Relaxed crystal structures

HoPd2In7 (I4/mmm), relaxed in r2SCAN:
{"group": "I4/mmm", "cell": {"a": 4.593, "c": 21.521}, "sites": [["Ho", "2a", 0, 0, 0], ["Pd", "4e", 0, 0, 0.1729], ["In", "2b", 0, 0, 0.5], ["In", "4d", 0, 0.5, 0.25], ["In", "8g", 0, 0.5, 0.1054]]}

BaPd2In5 (Immm), relaxed in r2SCAN:
{"group": "Immm", "cell": {"a": 4.494, "b": 7.958, "c": 10.962}, "sites": [["Ba", "2a", 0, 0, 0], ["Pd", "4j", 0.5, 0, 0.2619], ["In", "2d", 0.5, 0, 0.5], ["In", "8l", 0, 0.1928, 0.3443]]}

Ba4PdIn3 (Pmm2), relaxed in r2SCAN:
{"group": "Pmm2", "cell": {"a": 5.147, "b": 4.893, "c": 12.443}, "sites": [["Ba", "1a", 0, 0, 0], ["Ba", "1b", 0, 0.5, 0.2993], ["Ba", "1c", 0.5, 0, 0.5255], ["Ba", "1d", 0.5, 0.5, 0.7984], ["Pd", "1a", 0, 0, 0.71], ["In", "1b", 0, 0.5, 0.6076], ["In", "1c", 0.5, 0, 0.2186], ["In", "1d", 0.5, 0.5, 0.087]]}

Pd2CdIn2 (P-3m1), relaxed in r2SCAN:
{"group": "P-3m1", "cell": {"a": 4.56, "c": 5.512}, "sites": [["Pd", "2d", "1/3", "2/3", 0.1573], ["Cd", "1a", 0, 0, 0], ["In", "2d", "1/3", "2/3", 0.6534]]}

Pd2TlIn2 (P-3m1), relaxed in r2SCAN:
{"group": "P-3m1", "cell": {"a": 4.635, "c": 5.57}, "sites": [["Pd", "2d", "1/3", "2/3", 0.1553], ["Tl", "1a", 0, 0, 0], ["In", "2d", "1/3", "2/3", 0.645]]}

Sr3Pd4In4 (Immm), relaxed in r2SCAN:
{"group": "Immm", "cell": {"a": 4.423, "b": 7.921, "c": 15.026}, "sites": [["Sr", "2a", 0, 0, 0], ["Sr", "4j", 0.5, 0, 0.3806], ["Pd", "4h", 0, 0.1926, 0.5], ["Pd", "4i", 0, 0, 0.2191], ["In", "8l", 0, 0.3036, 0.3264]]}

Sr3Pd4In4 (I-43m), relaxed in r2SCAN:
{"group": "I-43m", "cell": {"a": 8.247}, "sites": [["Sr", "6b", 0, 0.5, 0.5], ["Pd", "8c", 0.1251, 0.1251, 0.1251], ["In", "8c", 0.3068, 0.3068, 0.3068]]}
